Relaxed surfaces of Sn2NaAgF10O2H4 (P1)

Miller indices refer to the conventional cell with roughly a = 5.0 Å, b = 5.2 Å, c = 9.9 Å, alpha = 75.8°, beta = 82.5°, gamma = 92.2°. A slab's termination, or an adsorbate's site, needn't be the most stable one. Unless it was free, the lattice is the bulk crystal's, which may come from another functional.

A (001) slab (2 Ag, 20 F, 8 H, 2 Na, 4 O and 4 Sn atoms), relaxed in r2SCAN with the first 20 atoms held:
40
Lattice="5.0479 0 0 -0.2003 5.2407 0 0 0 32.4523" pbc="T T F"
F 3.837 0.114 12.202
Na 2.131 3.707 12.341
F 0.357 2.374 12.559
F 0.949 5.152 13.648
Sn 4.586 1.062 13.761
F 3.019 2.265 13.887
F 3.633 5.02 15.054
F 0.275 1.939 15.409
Ag 1.727 3.715 15.496
H 4.804 1.113 16.956
F 1.733 0.273 17.212
F 3.543 3.672 17.62
O 4.347 1.284 17.809
H 4.028 2.223 17.762
Sn 2.794 5.173 18.642
O 1.392 3.809 19.397
H 1.689 2.918 19.694
F 2.369 1.423 19.766
H 0.632 4.111 19.941
F 4.074 4.817 20.085
F 0.028 3.182 7.85
H 3.641 3.745 7.977
F 2.16 1.198 8.066
O 2.677 3.965 8.068
H 2.493 4.936 8.069
Sn 1.429 2.674 9.112
O 0.08 1.275 9.88
H 0.41 0.392 10.177
F 0.846 4.155 10.284
H 4.388 1.565 10.455
F 2.788 2.374 10.496
F 0.088 2.58 21.815
Na 3.602 0.964 21.886
F 1.675 4.808 22.063
F 2.432 2.375 23.245
Sn 0.853 3.568 23.349
F 4.335 4.776 23.394
F 0.04 2.334 24.667
F 1.63 4.526 24.903
Ag 3.328 0.95 25

A (001) slab (2 Ag, 20 F, 8 H, 2 Na, 4 O and 4 Sn atoms), relaxed in r2SCAN with the first 20 atoms held:
40
Lattice="5.0479 0 0 -0.2003 5.2407 0 0 0 32.2493" pbc="T T F"
H 3.304 3.868 12.164
F 0.233 3.028 12.42
F 2.243 1.186 12.828
O 2.847 4.039 13.017
H 2.528 4.978 12.97
Sn 1.495 2.687 13.85
O 0.093 1.323 14.606
H 0.389 0.432 14.903
F 0.869 4.178 14.975
H 4.381 1.625 15.149
F 2.775 2.331 15.293
F 3.837 0.114 16.956
Na 2.131 3.707 17.095
F 0.357 2.374 17.314
F 0.949 5.152 18.403
Sn 4.586 1.062 18.515
F 3.019 2.265 18.641
F 3.633 5.02 19.808
F 0.275 1.939 20.164
Ag 1.727 3.715 20.251
F 2.247 2.772 7.475
Na 0.763 1.164 7.614
F 3.913 5.019 7.707
F 4.65 2.581 8.882
Sn 3.066 3.768 8.957
F 1.522 5.006 9.062
F 2.301 2.554 10.308
F 3.824 4.689 10.572
Ag 0.455 1.183 10.761
H 4.713 1.06 21.702
F 1.549 0.073 22.111
H 3.868 2.196 22.436
F 3.408 3.637 22.355
O 4.196 1.26 22.509
Sn 2.747 5.14 23.459
F 2.271 1.433 24.463
H 1.694 2.92 24.557
O 1.525 3.892 24.59
H 0.559 4.122 24.635
F 4.177 4.73 24.726

A (101) slab (3 Ag, 30 F, 12 H, 3 Na, 6 O and 6 Sn atoms), relaxed in r2SCAN with the first 20 atoms held:
60
Lattice="5.2445 0 0 2.6273 10.2202 0 0 0 28.2039" pbc="T T F"
Ag 0.827 2.277 12.121
F 2.631 3.924 12.616
F 4.573 0.332 12.701
H 6.508 6.813 12.701
F 5.019 8.716 12.785
O 6.178 6.039 13.206
H 5.275 6.223 13.556
F 2.058 1.165 13.789
Sn 5.937 9.892 14.075
F 3.756 6.068 14.164
Sn 2.242 4.814 14.293
F 7.218 8.46 14.457
F 5.958 3.613 14.573
H 4.492 3.592 15.025
O 3.542 3.535 15.306
F 4.159 0.936 15.383
H 3.353 2.578 15.422
F 4.727 9.227 15.498
F 1.838 5.71 15.99
Na 3.238 7.604 16.082
F 4.113 2.374 7.794
F 2.165 5.517 7.78
Ag 5.854 3.731 7.933
F 2.158 0.497 8.143
O 6.258 8.049 8.46
H 5.28 8 8.585
H 6.576 8.957 8.741
F 3.746 7.659 9.038
Sn 3.292 1.46 9.363
Sn 2.143 6.595 9.415
F 7.216 10.169 9.448
F 2.099 3.052 9.631
F 5.807 5.516 9.907
H 4.326 5.286 10.251
F 4.532 2.56 10.444
H 3.043 4.297 10.353
O 3.348 5.231 10.388
F 2.302 0.665 10.87
F 2.001 7.551 11.129
Na 3.355 9.364 11.417
Ag 0.592 0.476 16.914
F 6.894 8.819 17.265
F 2.55 1.92 17.42
H 6.489 4.936 17.492
F 4.845 6.796 17.459
O 6.18 4.11 17.919
H 5.249 4.224 18.221
F 4.307 9.32 18.453
Sn 5.771 8.034 18.694
F 3.748 4.088 18.812
F 1.981 6.704 18.855
Sn 2.198 2.873 19.076
F 0.597 1.794 19.39
H 3.385 0.557 20.041
H 4.372 1.759 19.976
F 6.519 9.351 19.976
O 3.416 1.566 20.142
F 4.92 7.122 20.226
Na 3.224 5.822 20.35
F 1.884 3.977 20.65
